Relaxed crystal structures

Tl5P3O10 (C2), relaxed in r2SCAN+rVV10:
{"group": "C2", "cell": {"a": 9.866, "b": 6.72, "c": 10.29, "beta": 109.04}, "sites": [["Tl", "2b", 0, 0.385, 0.5], ["Tl", "4c", 0.3923, 0.9755, 0.1342], ["Tl", "4c", 0.7893, 0.8741, 0.3627], ["P", "2a", 0, 0.0383, 0], ["P", "4c", 0.0844, 0.9458, 0.2867], ["O", "4c", 0.1364, 0.1543, 0.0273], ["O", "4c", 0.0207, 0.8815, 0.1226], ["O", "4c", 0.244, 0.9829, 0.3184], ["O", "4c", 0.0021, 0.131, 0.3008], ["O", "4c", 0.0501, 0.7664, 0.3608]]}
